Relaxed point defects in MgTa2N3 (P63/mcm)

Each is one defect in a periodic cell, named by the atoms that it adds and removes. Nearby atoms may have rearranged, and its site needn't be the most stable one. Unless it was free, the lattice is the bulk crystal's, which may come from another functional.

One interstitial B atom (BMg16N48Ta32, charge +3), loosely relaxed in r2SCAN:
97
Lattice="10.4149 0 0 5.2074 9.0196 0 0 0 10.4452" pbc="T T T"
Mg 2.617 1.488 0.011
Mg 7.816 1.521 0.012
Mg 5.207 3.006 0.015
Mg 10.398 3.011 0.013
Ta 2.594 4.489 0.005
Mg 5.191 6.01 0.014
Mg 10.416 6.014 0.015
Mg 7.823 7.53 0.014
Mg 13.025 7.497 0.011
Ta 10.438 9.018 0.008
N 0.763 1.314 1.208
N 5.971 7.699 1.211
N 14.105 9.017 1.208
N 6.085 1.478 1.265
N 3.446 3.008 1.26
N 8.664 3.034 1.265
N 6.097 4.531 1.266
N 11.302 4.489 1.267
N 3.457 5.984 1.275
N 8.651 6.006 1.265
N 11.295 7.54 1.26
N 8.712 9.018 1.277
B 5.209 9.018 1.558
Ta 6.946 0.002 2.648
Ta 4.344 1.527 2.624
Ta 6.929 3.005 2.625
Ta 12.147 3.004 2.647
Ta 4.346 4.495 2.626
Ta 9.554 4.522 2.625
Ta 6.939 6.022 2.645
Ta 12.128 6.022 2.624
Ta 9.556 7.501 2.626
Ta 1.867 0 2.702
Ta 9.478 1.623 2.694
Ta 4.274 7.402 2.701
N 3.52 0.001 4.002
N 8.702 -0.001 3.983
N 0.858 1.484 3.985
N 6.068 1.481 3.986
N 3.457 3.021 3.99
N 8.657 3.045 4.011
N 6.101 4.516 3.984
N 11.308 4.505 3.984
N 3.447 5.973 4.003
N 8.662 5.995 3.986
N 6.066 7.533 3.992
N 11.279 7.537 3.991
Ta 0.001 0 5.216
Ta 5.218 0.001 5.25
Mg 2.62 1.512 5.244
Mg 7.797 1.512 5.243
Mg 5.208 3.007 5.234
Mg 10.415 3.024 5.243
Ta 7.806 4.519 5.249
Mg 5.207 5.995 5.245
Mg 10.415 6.013 5.234
Mg 7.828 7.507 5.244
Mg 13.003 7.507 5.245
Ta 2.598 4.502 5.25
N 1.708 -0.001 6.467
N 4.358 1.489 6.48
N 9.562 1.479 6.458
N 1.752 3.031 6.483
N 6.951 3.03 6.484
N 4.316 4.5 6.486
N 9.524 4.515 6.486
N 6.956 5.992 6.472
N 12.155 5.991 6.48
N 4.355 7.541 6.464
N 9.568 7.531 6.484
N 12.121 9.018 6.486
Ta 6.081 1.518 7.847
Ta 0.9 1.551 7.784
Ta 3.487 2.987 7.849
Ta 8.672 3.02 7.828
Ta 6.063 4.506 7.844
Ta 11.271 4.513 7.847
Ta 3.462 5.992 7.829
Ta 8.691 6.025 7.844
Ta 6.113 7.454 7.788
Ta 11.293 7.493 7.849
Ta 8.705 9.018 7.829
Ta 13.834 9.017 7.783
N 9.506 1.577 9.116
N 4.306 7.448 9.114
N 7.016 9.015 9.113
N 6.937 0 9.203
N 4.359 1.48 9.213
N 1.74 3.011 9.205
N 6.953 3.035 9.205
N 4.308 4.504 9.205
N 9.518 4.516 9.203
N 6.945 6.012 9.212
N 12.162 5.985 9.213
N 9.568 7.541 9.207
Ta 10.408 0.008 9.903
Ta 7.8 4.53 10.437

One interstitial B atom (BMg16N48Ta32, charge +1), loosely relaxed in r2SCAN:
97
Lattice="10.4149 0 0 5.2074 9.0196 0 0 0 10.4452" pbc="T T T"
Mg 2.612 1.491 0.011
Mg 7.824 1.515 0.013
Mg 5.21 3.005 0.011
Mg 10.401 3.001 0.014
Ta 2.599 4.493 0.01
Ta 7.8 4.531 0.01
Mg 5.192 6.014 0.011
Mg 10.415 6.01 0.01
Mg 7.819 7.531 0.013
Mg 13.027 7.502 0.008
Ta 10.432 9.016 0.011
N 8.871 0.001 1.235
N 11.188 1.343 1.234
N 5.981 7.683 1.223
N 3.504 0.003 1.269
N 6.085 1.48 1.264
N 3.446 3.007 1.257
N 8.663 3.035 1.262
N 6.087 4.526 1.267
N 11.3 4.49 1.266
N 8.66 6.012 1.266
N 13.869 5.988 1.271
N 11.296 7.539 1.257
B 10.405 0.012 1.506
Ta 4.348 1.524 2.625
Ta 6.925 3.008 2.627
Ta 4.342 4.5 2.625
Ta 9.553 4.526 2.627
Ta 6.933 6.03 2.641
Ta 12.127 6.019 2.624
Ta 9.555 7.509 2.626
Ta 1.846 0.005 2.702
Ta 6.943 0.002 2.656
Ta 9.485 1.611 2.707
Ta 12.149 3.007 2.659
Ta 14.696 7.422 2.702
N 3.526 0.004 4.001
N 0.862 1.487 4.004
N 6.063 1.494 3.988
N 3.475 3.011 3.991
N 8.652 3.056 4.008
N 6.096 4.517 3.984
N 11.29 4.52 3.986
N 8.664 6.001 3.987
N 13.857 5.971 4.005
N 6.065 7.536 3.997
N 11.277 7.524 3.992
N 13.905 9.018 4.005
Ta 10.406 0.012 5.227
Mg 2.622 1.508 5.244
Mg 7.791 1.511 5.243
Mg 5.207 3.006 5.236
Mg 10.417 3.027 5.244
Ta 2.602 4.497 5.228
Ta 7.808 4.517 5.248
Mg 5.208 5.999 5.243
Mg 10.418 6.013 5.237
Mg 7.823 7.51 5.241
Mg 13.004 7.503 5.245
Ta 10.422 9.014 5.243
N 9.554 1.49 6.447
N 4.352 7.526 6.448
N 6.93 9.015 6.45
N 4.363 1.493 6.479
N 1.755 3.029 6.477
N 6.95 3.028 6.485
N 4.321 4.494 6.483
N 9.524 4.515 6.487
N 6.956 5.993 6.473
N 12.149 5.985 6.478
N 9.569 7.523 6.483
N 12.126 9.015 6.484
Ta 0.893 1.534 7.779
Ta 6.082 1.513 7.846
Ta 3.487 2.99 7.846
Ta 8.674 3.015 7.83
Ta 6.067 4.505 7.845
Ta 11.276 4.509 7.845
Ta 3.461 5.99 7.816
Ta 8.691 6.02 7.845
Ta 6.103 7.472 7.785
Ta 11.292 7.495 7.847
Ta 8.705 9.018 7.819
Ta 13.855 9.013 7.78
N 1.819 -0.001 9.105
N 9.513 1.562 9.118
N 4.299 7.442 9.107
N 4.36 1.482 9.211
N 1.742 3.01 9.203
N 6.957 3.032 9.204
N 4.31 4.505 9.205
N 9.519 4.511 9.203
N 6.947 6.009 9.214
N 12.161 5.986 9.21
N 9.568 7.539 9.208
N 12.145 9.019 9.203
Ta 5.213 9.01 9.941

One interstitial B atom (BMg16N48Ta32, charge +2, atomic moments summing to 0.8 μB), loosely relaxed in r2SCAN:
97
Lattice="10.4149 0 0 5.2074 9.0196 0 0 0 10.4452" pbc="T T T"
Mg 2.614 1.488 0.012
Mg 7.818 1.519 0.013
Mg 5.208 3.006 0.013
Mg 10.399 3.008 0.013
Ta 2.596 4.491 0.008
Ta 7.799 4.531 0
Mg 5.192 6.014 0.013
Mg 10.415 6.012 0.013
Mg 7.819 7.531 0.013
Mg 13.027 7.499 0.011
Ta 10.436 9.017 0.01
N 0.769 1.325 1.22
N 5.978 7.688 1.22
N 14.094 9.016 1.221
N 3.505 0 1.274
N 6.086 1.48 1.265
N 3.446 3.008 1.258
N 8.663 3.034 1.264
N 6.093 4.529 1.266
N 11.3 4.49 1.267
N 3.457 5.985 1.273
N 8.655 6.009 1.265
N 11.295 7.539 1.259
B 5.208 9.018 1.532
Ta 4.346 1.526 2.625
Ta 6.926 3.008 2.626
Ta 4.346 4.496 2.625
Ta 9.552 4.525 2.625
Ta 6.936 6.026 2.644
Ta 12.129 6.02 2.624
Ta 9.555 7.502 2.626
Ta 1.857 0.001 2.702
Ta 6.944 0.002 2.652
Ta 9.483 1.614 2.697
Ta 12.148 3.005 2.653
Ta 4.278 7.411 2.702
N 3.523 0.002 4.001
N 0.859 1.485 3.995
N 6.066 1.488 3.987
N 3.465 3.017 3.991
N 8.655 3.049 4.007
N 6.099 4.516 3.985
N 11.299 4.512 3.985
N 8.663 5.997 3.987
N 13.86 5.971 4.004
N 6.066 7.533 3.996
N 11.277 7.53 3.991
N 13.908 9.018 3.994
Ta 10.412 0.004 5.221
Mg 2.622 1.511 5.244
Mg 7.795 1.512 5.242
Mg 5.208 3.007 5.235
Mg 10.415 3.025 5.242
Ta 2.599 4.5 5.24
Ta 7.807 4.517 5.249
Mg 5.207 5.996 5.244
Mg 10.415 6.013 5.235
Mg 7.826 7.509 5.244
Mg 13.003 7.504 5.244
Ta 10.424 9.018 5.246
N 4.36 1.492 6.48
N 9.558 1.485 6.451
N 1.753 3.03 6.479
N 6.95 3.028 6.484
N 4.319 4.497 6.485
N 9.525 4.515 6.486
N 6.956 5.993 6.472
N 12.151 5.989 6.479
N 4.352 7.534 6.455
N 9.569 7.528 6.484
N 6.923 9.018 6.457
N 12.123 9.017 6.484
Ta 0.895 1.542 7.78
Ta 6.082 1.513 7.847
Ta 3.485 2.989 7.848
Ta 8.673 3.018 7.828
Ta 6.065 4.504 7.845
Ta 11.275 4.51 7.846
Ta 3.461 5.993 7.822
Ta 8.692 6.023 7.845
Ta 6.107 7.464 7.785
Ta 11.293 7.497 7.849
Ta 8.704 9.018 7.824
Ta 13.845 9.016 7.78
N 9.507 1.573 9.116
N 4.304 7.448 9.111
N 7.018 9.017 9.11
N 6.937 -0.001 9.204
N 4.359 1.481 9.212
N 1.74 3.011 9.205
N 6.954 3.033 9.205
N 4.309 4.505 9.205
N 9.519 4.514 9.203
N 6.946 6.011 9.212
N 12.161 5.986 9.212
N 9.567 7.541 9.208
Ta 10.41 0.005 9.927
